Relaxed structures from a DFT study of acetic acid adsorbed on bare hexagonal La2O3(0001)

They can include metastable forms and reference structures, such as a clean host or a free molecule. Learned potentials proposed many of the starting structures, and made any amorphous part.

A slab (2 C, 4 H, 36 La and 56 O atoms), relaxed in r2SCAN+rVV10 with the first 45 atoms held:
98
Lattice="11.7859 0 0 -5.893 10.2069 0 0 0 31" pbc="T T F"
O 1.963 1.134 5
O 5.891 1.134 5
O 9.82 1.134 5
O -0.001 4.536 5
O 3.927 4.536 5
O 7.856 4.536 5
O -1.966 7.938 5
O 1.963 7.938 5
O 5.891 7.938 5
La -0.001 2.267 5.603
La 3.928 2.267 5.603
La 7.856 2.267 5.603
La -1.965 5.67 5.603
La 1.963 5.67 5.603
La 5.892 5.67 5.603
La -3.93 9.072 5.603
La -0.001 9.072 5.603
La 3.928 9.072 5.603
O 3.926 0 7.106
O 7.855 0 7.106
O 11.784 0 7.106
O 1.962 3.402 7.106
O 5.891 3.402 7.106
O 9.819 3.402 7.106
O -0.002 6.805 7.106
O 3.926 6.805 7.106
O 7.855 6.805 7.106
La 1.96 1.131 8.585
La 5.888 1.131 8.585
La 9.817 1.131 8.585
La -0.005 4.533 8.585
La 3.924 4.533 8.585
La 7.853 4.533 8.585
La -1.969 7.936 8.585
La 1.96 7.936 8.585
La 5.888 7.936 8.585
O -0.004 2.265 9.241
O 3.924 2.265 9.241
O 7.853 2.265 9.241
O -1.968 5.668 9.241
O 1.96 5.668 9.241
O 5.889 5.668 9.241
O -3.933 9.07 9.241
O -0.004 9.07 9.241
O 3.924 9.07 9.241
O 9.775 1.147 10.996
O 5.917 1.161 10.994
O 0.021 4.539 11.003
O 7.854 4.476 10.985
O 3.89 4.554 11.044
O 1.945 7.923 11.04
O 1.967 1.091 11.093
O -1.968 7.95 11.101
O 5.919 7.958 11.069
La -0.029 2.259 11.682
La 3.945 2.273 11.68
La 7.851 2.264 11.685
La -1.986 5.629 11.667
La 1.946 5.671 11.672
La 5.913 5.664 11.709
La 0.009 9.121 11.675
La 3.924 9.085 11.688
La -3.927 9.048 11.755
O 4.14 0.182 13.128
O 7.917 6.463 13.079
O 11.537 0.13 13.195
O -1.803 3.391 13.223
O 5.786 3.498 13.169
O -0.034 6.748 13.228
O 3.959 6.891 13.235
O 1.972 10.177 13.165
O 1.814 3.322 13.259
O -3.855 8.978 14.476
La 2.024 1.125 14.598
La -1.851 7.847 14.576
La 5.838 1.136 14.689
La 9.719 1.122 14.675
La 0.003 4.569 14.684
La 3.968 4.577 14.715
La 7.829 4.631 14.717
La 1.951 7.933 14.67
La 5.789 8.088 14.805
O 7.792 2.322 15.119
O 3.904 2.296 15.331
O 1.972 5.666 15.266
O -0.016 9.064 15.292
O -1.944 5.68 15.363
O 5.874 5.776 15.366
O 3.795 9.075 15.4
O -0.006 2.353 15.731
O 0.591 0.254 16.359
C 0.05 1.415 16.792
O 10.417 1.182 17.158
H 10.363 0.232 17.339
H 1.779 2.27 17.732
C 0.749 2.016 17.998
H 0.232 2.917 18.329
H 0.768 1.292 18.813

A slab (2 C, 4 H, 36 La and 56 O atoms), relaxed in r2SCAN+rVV10 with the first 45 atoms held:
98
Lattice="11.7859 0 0 -5.893 10.2069 0 0 0 31" pbc="T T F"
O 1.963 1.134 5
O 5.891 1.134 5
O 9.82 1.134 5
O -0.001 4.536 5
O 3.927 4.536 5
O 7.856 4.536 5
O -1.966 7.938 5
O 1.963 7.938 5
O 5.891 7.938 5
La -0.001 2.267 5.603
La 3.928 2.267 5.603
La 7.856 2.267 5.603
La -1.965 5.67 5.603
La 1.963 5.67 5.603
La 5.892 5.67 5.603
La -3.93 9.072 5.603
La -0.001 9.072 5.603
La 3.928 9.072 5.603
O 3.926 0 7.106
O 7.855 0 7.106
O 11.784 0 7.106
O 1.962 3.402 7.106
O 5.891 3.402 7.106
O 9.819 3.402 7.106
O -0.002 6.805 7.106
O 3.926 6.805 7.106
O 7.855 6.805 7.106
La 1.96 1.131 8.585
La 5.888 1.131 8.585
La 9.817 1.131 8.585
La -0.005 4.533 8.585
La 3.924 4.533 8.585
La 7.853 4.533 8.585
La -1.969 7.936 8.585
La 1.96 7.936 8.585
La 5.888 7.936 8.585
O -0.004 2.265 9.241
O 3.924 2.265 9.241
O 7.853 2.265 9.241
O -1.968 5.668 9.241
O 1.96 5.668 9.241
O 5.889 5.668 9.241
O -3.933 9.07 9.241
O -0.004 9.07 9.241
O 3.924 9.07 9.241
O 1.949 1.147 11.014
O 9.843 1.138 10.995
O -0.006 4.521 11.026
O 3.928 4.532 11.029
O 7.853 4.556 11.026
O -1.949 7.938 11.045
O 1.953 7.939 11.044
O 5.876 7.923 11.018
O 5.87 1.105 11.061
La -0.01 2.261 11.687
La 3.91 2.261 11.681
La 7.87 2.263 11.684
La -1.961 5.668 11.696
La 1.95 5.66 11.673
La 5.895 5.664 11.664
La -3.939 9.076 11.697
La 0 9.056 11.711
La 3.926 9.098 11.664
O 7.971 0.078 13.106
O 9.763 3.385 13.117
O 0.04 6.716 13.139
O 3.764 0.011 13.226
O 1.995 3.404 13.182
O 5.91 3.383 13.167
O 3.928 6.807 13.198
O 7.803 6.88 13.201
O 5.912 10.141 13.167
La 5.896 1.178 14.647
La 0.004 4.556 14.648
La 1.998 7.898 14.631
La 5.781 7.869 14.603
La 9.793 1.12 14.669
La 1.967 1.227 14.704
La 3.92 4.532 14.673
La 7.848 4.525 14.664
La -1.922 7.93 14.753
O 0.082 9.093 15.003
O -0.037 2.295 15.176
O -1.969 5.637 15.205
O 3.962 2.305 15.289
O 7.846 2.27 15.298
O 5.878 5.65 15.275
O 1.966 5.661 15.299
O 3.907 9.058 15.282
O -4.102 9.064 15.509
O -2.378 8.712 16.942
C -3.624 9.136 16.855
O 2.211 0.4 17.147
H 7.109 7.394 17.536
H 3.066 0.593 17.55
H 6.177 8.914 17.7
C -4.619 8.458 17.785
H -4.282 8.547 18.817

A slab (2 C, 4 H, 36 La and 56 O atoms), relaxed in r2SCAN+rVV10 with the first 45 atoms held:
98
Lattice="11.7859 0 0 -5.893 10.2069 0 0 0 31" pbc="T T F"
O 1.963 1.134 5
O 5.891 1.134 5
O 9.82 1.134 5
O -0.001 4.536 5
O 3.927 4.536 5
O 7.856 4.536 5
O -1.966 7.938 5
O 1.963 7.938 5
O 5.891 7.938 5
La -0.001 2.267 5.603
La 3.928 2.267 5.603
La 7.856 2.267 5.603
La -1.965 5.67 5.603
La 1.963 5.67 5.603
La 5.892 5.67 5.603
La -3.93 9.072 5.603
La -0.001 9.072 5.603
La 3.928 9.072 5.603
O 3.926 0 7.106
O 7.855 0 7.106
O 11.784 0 7.106
O 1.962 3.402 7.106
O 5.891 3.402 7.106
O 9.819 3.402 7.106
O -0.002 6.805 7.106
O 3.926 6.805 7.106
O 7.855 6.805 7.106
La 1.96 1.131 8.585
La 5.888 1.131 8.585
La 9.817 1.131 8.585
La -0.005 4.533 8.585
La 3.924 4.533 8.585
La 7.853 4.533 8.585
La -1.969 7.936 8.585
La 1.96 7.936 8.585
La 5.888 7.936 8.585
O -0.004 2.265 9.241
O 3.924 2.265 9.241
O 7.853 2.265 9.241
O -1.968 5.668 9.241
O 1.96 5.668 9.241
O 5.889 5.668 9.241
O -3.933 9.07 9.241
O -0.004 9.07 9.241
O 3.924 9.07 9.241
O 1.997 1.134 10.991
O 5.868 1.16 10.989
O -0.025 4.546 11.014
O 3.922 4.484 10.99
O 7.879 4.537 11.035
O 9.81 1.094 11.068
O -1.96 7.929 11.056
O 1.965 7.952 11.088
O 5.864 7.965 11.072
La 0.02 2.255 11.678
La 3.92 2.256 11.685
La 7.838 2.261 11.678
La 1.985 5.638 11.66
La -1.974 5.666 11.665
La 5.872 5.668 11.709
La -3.936 9.089 11.697
La -0.009 9.126 11.673
La 3.919 9.06 11.749
O 7.674 0.16 13.117
O 3.873 6.511 13.091
O 3.943 0.022 13.153
O 0.184 0.161 13.173
O -1.837 3.308 13.247
O 1.829 3.376 13.22
O 5.949 3.47 13.192
O 0.033 6.762 13.224
O 7.811 6.796 13.187
La 9.775 1.135 14.617
La -0.005 4.589 14.637
La -1.923 7.915 14.627
La 1.867 7.854 14.584
O 3.853 8.995 14.596
La 2.025 1.085 14.719
La 5.918 1.142 14.686
La 3.945 4.596 14.7
La 7.813 4.569 14.708
La 5.97 8.049 14.803
O 3.953 2.3 15.219
O -3.797 9.031 15.231
O 7.872 2.282 15.328
O -1.976 5.667 15.25
O 0.014 9.066 15.279
O 1.947 5.67 15.355
O 5.897 5.752 15.368
O -0.038 2.479 15.786
O 11.414 0.31 16.28
C -0.019 1.492 16.805
O 1.399 1.366 17.236
H 1.667 2.214 17.61
H 9.895 2.054 17.695
C -0.848 1.93 18.002
H -0.5 2.886 18.4
H 10.99 1.169 18.779

A slab (2 C, 4 H, 36 La and 56 O atoms), relaxed in r2SCAN+rVV10 with the first 45 atoms held:
98
Lattice="11.7859 0 0 -5.893 10.2069 0 0 0 31" pbc="T T F"
O 1.963 1.134 5
O 5.891 1.134 5
O 9.82 1.134 5
O -0.001 4.536 5
O 3.927 4.536 5
O 7.856 4.536 5
O -1.966 7.938 5
O 1.963 7.938 5
O 5.891 7.938 5
La -0.001 2.267 5.603
La 3.928 2.267 5.603
La 7.856 2.267 5.603
La -1.965 5.67 5.603
La 1.963 5.67 5.603
La 5.892 5.67 5.603
La -3.93 9.072 5.603
La -0.001 9.072 5.603
La 3.928 9.072 5.603
O 3.926 0 7.106
O 7.855 0 7.106
O 11.784 0 7.106
O 1.962 3.402 7.106
O 5.891 3.402 7.106
O 9.819 3.402 7.106
O -0.002 6.805 7.106
O 3.926 6.805 7.106
O 7.855 6.805 7.106
La 1.96 1.131 8.585
La 5.888 1.131 8.585
La 9.817 1.131 8.585
La -0.005 4.533 8.585
La 3.924 4.533 8.585
La 7.853 4.533 8.585
La -1.969 7.936 8.585
La 1.96 7.936 8.585
La 5.888 7.936 8.585
O -0.004 2.265 9.241
O 3.924 2.265 9.241
O 7.853 2.265 9.241
O -1.968 5.668 9.241
O 1.96 5.668 9.241
O 5.889 5.668 9.241
O -3.933 9.07 9.241
O -0.004 9.07 9.241
O 3.924 9.07 9.241
O 1.926 1.123 11.027
O 5.884 1.078 10.986
O 9.839 1.156 11.034
O 0.005 4.523 11.05
O 1.926 7.937 10.993
O -1.939 7.968 10.982
O 7.84 4.542 11.09
O 3.946 4.578 11.109
O 5.889 7.898 11.058
La 7.812 2.231 11.66
La 0.014 2.271 11.659
La 3.929 2.252 11.699
La -1.96 5.724 11.668
La 1.951 5.701 11.702
La -3.921 9.049 11.685
La 0.002 9.058 11.695
La 3.9 9.066 11.691
La 5.912 5.674 11.753
O 5.886 3.084 13.116
O -0.024 6.792 13.144
O -3.704 6.946 13.09
O 3.835 0.048 13.193
O 7.95 0.017 13.203
O 2.014 3.351 13.171
O 9.777 3.4 13.22
O 3.728 7.073 13.249
O 5.767 10.061 13.271
O 5.963 5.622 14.468
La 9.803 1.229 14.598
La -0.045 4.519 14.624
La 7.954 4.476 14.574
La 1.982 1.122 14.705
La 5.879 1.173 14.704
La 3.87 4.532 14.693
La -2.013 7.932 14.683
La 5.855 7.941 14.701
La 1.911 7.883 14.781
O 0.001 2.265 15.221
O 1.866 5.585 15.195
O -0.033 9.08 15.183
O 7.864 2.292 15.335
O -1.983 5.661 15.307
O -3.984 9.043 15.338
O 3.904 2.298 15.378
O 3.975 9.277 15.661
O 4.303 6.449 16.51
H 3.698 8.95 16.532
O 2.573 7.624 17.296
C 3.378 6.662 17.367
H 2.612 4.845 18.103
C 3.224 5.668 18.487
H 4.187 5.259 18.788
H 2.702 6.108 19.333

A slab (2 C, 4 H, 36 La and 56 O atoms), relaxed in r2SCAN+rVV10 with the first 45 atoms held:
98
Lattice="11.7859 0 0 -5.893 10.2069 0 0 0 31" pbc="T T F"
O 1.963 1.134 5
O 5.891 1.134 5
O 9.82 1.134 5
O -0.001 4.536 5
O 3.927 4.536 5
O 7.856 4.536 5
O -1.966 7.938 5
O 1.963 7.938 5
O 5.891 7.938 5
La -0.001 2.267 5.603
La 3.928 2.267 5.603
La 7.856 2.267 5.603
La -1.965 5.67 5.603
La 1.963 5.67 5.603
La 5.892 5.67 5.603
La -3.93 9.072 5.603
La -0.001 9.072 5.603
La 3.928 9.072 5.603
O 3.926 0 7.106
O 7.855 0 7.106
O 11.784 0 7.106
O 1.962 3.402 7.106
O 5.891 3.402 7.106
O 9.819 3.402 7.106
O -0.002 6.805 7.106
O 3.926 6.805 7.106
O 7.855 6.805 7.106
La 1.96 1.131 8.585
La 5.888 1.131 8.585
La 9.817 1.131 8.585
La -0.005 4.533 8.585
La 3.924 4.533 8.585
La 7.853 4.533 8.585
La -1.969 7.936 8.585
La 1.96 7.936 8.585
La 5.888 7.936 8.585
O -0.004 2.265 9.241
O 3.924 2.265 9.241
O 7.853 2.265 9.241
O -1.968 5.668 9.241
O 1.96 5.668 9.241
O 5.889 5.668 9.241
O -3.933 9.07 9.241
O -0.004 9.07 9.241
O 3.924 9.07 9.241
O 5.899 1.107 11.034
O 3.944 4.574 10.984
O 7.817 4.559 10.987
O 5.878 7.889 10.972
O -1.945 7.954 11.049
O 1.94 1.138 11.09
O 9.819 1.127 11.095
O 0.002 4.509 11.104
O 1.962 7.946 11.052
La -0.017 2.25 11.739
La 3.942 2.305 11.677
La 7.843 2.308 11.683
La -1.989 5.661 11.724
La 1.971 5.664 11.702
La 5.889 5.668 11.678
La -3.966 9.037 11.673
La 3.967 9.048 11.696
La 0.006 9.057 11.67
O 5.95 9.837 13.103
O 5.805 3.336 13.224
O 2.34 3.493 13.234
O 9.478 3.556 13.169
O -3.885 6.842 13.184
O 0.001 6.822 13.207
O 3.893 6.783 13.208
O 7.839 0.071 13.277
O 3.902 0.161 13.3
O -0.031 2.197 14.185
La 1.982 1.099 14.583
La 5.95 1.104 14.647
La 9.699 1.16 14.701
La 3.915 4.647 14.681
La -1.964 7.935 14.705
La 1.949 7.95 14.695
La 5.904 7.987 14.714
La 0.007 4.515 14.83
La 7.883 4.544 14.758
O -1.932 5.714 15.345
O 1.941 5.721 15.343
O 5.902 5.704 15.269
O -0.005 9.078 15.301
O 3.91 9.119 15.324
O 7.792 2.265 15.372
O -3.919 9.127 15.366
O 3.989 2.274 15.707
H 3.679 2.318 16.619
O 1.229 2.659 16.636
O -0.992 2.801 16.698
C 0.099 2.306 17.1
H 0.461 0.286 17.689
C 0.074 1.208 18.136
H 10.855 1.036 18.513
H 0.747 1.463 18.956

A slab (2 C, 4 H, 36 La and 56 O atoms), relaxed in r2SCAN+rVV10 with the first 45 atoms held:
98
Lattice="11.7859 0 0 -5.893 10.2069 0 0 0 31" pbc="T T F"
O 1.963 1.134 5
O 5.891 1.134 5
O 9.82 1.134 5
O -0.001 4.536 5
O 3.927 4.536 5
O 7.856 4.536 5
O -1.966 7.938 5
O 1.963 7.938 5
O 5.891 7.938 5
La -0.001 2.267 5.603
La 3.928 2.267 5.603
La 7.856 2.267 5.603
La -1.965 5.67 5.603
La 1.963 5.67 5.603
La 5.892 5.67 5.603
La -3.93 9.072 5.603
La -0.001 9.072 5.603
La 3.928 9.072 5.603
O 3.926 0 7.106
O 7.855 0 7.106
O 11.784 0 7.106
O 1.962 3.402 7.106
O 5.891 3.402 7.106
O 9.819 3.402 7.106
O -0.002 6.805 7.106
O 3.926 6.805 7.106
O 7.855 6.805 7.106
La 1.96 1.131 8.585
La 5.888 1.131 8.585
La 9.817 1.131 8.585
La -0.005 4.533 8.585
La 3.924 4.533 8.585
La 7.853 4.533 8.585
La -1.969 7.936 8.585
La 1.96 7.936 8.585
La 5.888 7.936 8.585
O -0.004 2.265 9.241
O 3.924 2.265 9.241
O 7.853 2.265 9.241
O -1.968 5.668 9.241
O 1.96 5.668 9.241
O 5.889 5.668 9.241
O -3.933 9.07 9.241
O -0.004 9.07 9.241
O 3.924 9.07 9.241
O 1.974 1.102 10.991
O 5.888 1.128 11.035
O 9.791 1.133 11.025
O -1.994 7.958 10.972
O 5.928 7.953 10.978
O 3.893 4.539 11.108
O 7.863 4.51 11.056
O 0.02 4.552 11.083
O 1.953 7.925 11.094
La 0.008 2.242 11.681
La 3.911 2.252 11.695
La 7.836 2.26 11.667
La -1.968 5.709 11.68
La 5.892 5.696 11.716
La -3.928 9.064 11.673
La -0.046 9.053 11.677
La 3.967 9.054 11.666
La 1.956 5.684 11.766
O -3.902 6.785 13.139
O -0.26 6.928 13.099
O 4.189 6.997 13.104
O 3.907 0.02 13.18
O -0.036 0.072 13.221
O 1.833 3.077 13.234
O 5.903 3.347 13.205
O 1.993 10.187 13.242
O -1.843 3.313 13.289
O 1.962 5.737 14.408
La 9.742 1.077 14.646
La -0.017 4.53 14.649
La 1.968 8.051 14.597
La 2.037 1.078 14.669
La 5.891 1.138 14.689
La 7.869 4.513 14.673
La -1.956 7.903 14.688
La 5.869 7.923 14.709
La 3.954 4.499 14.794
O 3.952 2.22 15.323
O 7.853 2.253 15.304
O -1.949 5.636 15.302
O 5.939 5.642 15.254
O -3.923 9.041 15.258
O 0.007 9.068 15.302
O 3.898 9.07 15.346
O -0.072 2.122 15.676
H 0.152 2.455 16.556
O 1.222 4.217 16.807
O 3.228 5.144 17.106
C 2.075 4.856 17.505
C 1.657 5.268 18.895
H 0.687 5.766 18.858
H 2.401 5.914 19.354
H 1.53 4.372 19.504

A slab (36 La and 54 O atoms), relaxed in r2SCAN+rVV10 with the first 45 atoms held:
90
Lattice="11.7859 0 0 -5.893 10.2069 0 0 0 27" pbc="T T F"
O 1.963 1.134 5
O 5.891 1.134 5
O 9.82 1.134 5
O -0.001 4.536 5
O 3.927 4.536 5
O 7.856 4.536 5
O -1.966 7.938 5
O 1.963 7.938 5
O 5.891 7.938 5
La -0.001 2.267 5.603
La 3.928 2.267 5.603
La 7.856 2.267 5.603
La -1.965 5.67 5.603
La 1.963 5.67 5.603
La 5.892 5.67 5.603
La -3.93 9.072 5.603
La -0.001 9.072 5.603
La 3.928 9.072 5.603
O 3.926 0 7.106
O 7.855 0 7.106
O 11.784 0 7.106
O 1.962 3.402 7.106
O 5.891 3.402 7.106
O 9.819 3.402 7.106
O -0.002 6.805 7.106
O 3.926 6.805 7.106
O 7.855 6.805 7.106
La 1.96 1.131 8.585
La 5.888 1.131 8.585
La 9.817 1.131 8.585
La -0.005 4.533 8.585
La 3.924 4.533 8.585
La 7.853 4.533 8.585
La -1.969 7.936 8.585
La 1.96 7.936 8.585
La 5.888 7.936 8.585
O -0.004 2.265 9.241
O 3.924 2.265 9.241
O 7.853 2.265 9.241
O -1.968 5.668 9.241
O 1.96 5.668 9.241
O 5.889 5.668 9.241
O -3.933 9.07 9.241
O -0.004 9.07 9.241
O 3.924 9.07 9.241
O 1.96 1.132 11.026
O 5.888 1.131 11.026
O 9.818 1.131 11.026
O -0.005 4.533 11.026
O 3.925 4.533 11.026
O 7.853 4.534 11.026
O -1.968 7.936 11.025
O 1.96 7.937 11.027
O 5.888 7.936 11.026
La -0.004 2.265 11.682
La 3.924 2.264 11.682
La 7.853 2.265 11.683
La -1.969 5.669 11.682
La 1.96 5.668 11.679
La 5.889 5.668 11.681
La -3.933 9.07 11.684
La -0.005 9.07 11.682
La 3.925 9.07 11.682
O 7.853 -0.001 13.16
O 1.959 3.401 13.161
O 5.891 3.398 13.16
O 9.815 3.398 13.16
O -0.004 6.801 13.161
O 3.923 6.801 13.161
O 7.854 6.804 13.158
O -1.97 10.202 13.157
O 5.89 10.204 13.158
La 1.959 1.13 14.663
La 5.889 1.131 14.663
La 9.816 1.131 14.662
La -0.004 4.534 14.659
La 3.923 4.534 14.659
La 7.853 4.533 14.662
La -1.969 7.936 14.663
La 1.96 7.935 14.66
La 5.889 7.936 14.662
O -0.005 2.265 15.262
O 3.924 2.265 15.261
O 7.853 2.265 15.265
O -1.969 5.667 15.261
O 1.96 5.668 15.264
O 5.888 5.668 15.261
O -3.933 9.07 15.266
O -0.004 9.07 15.262
O 3.925 9.07 15.261
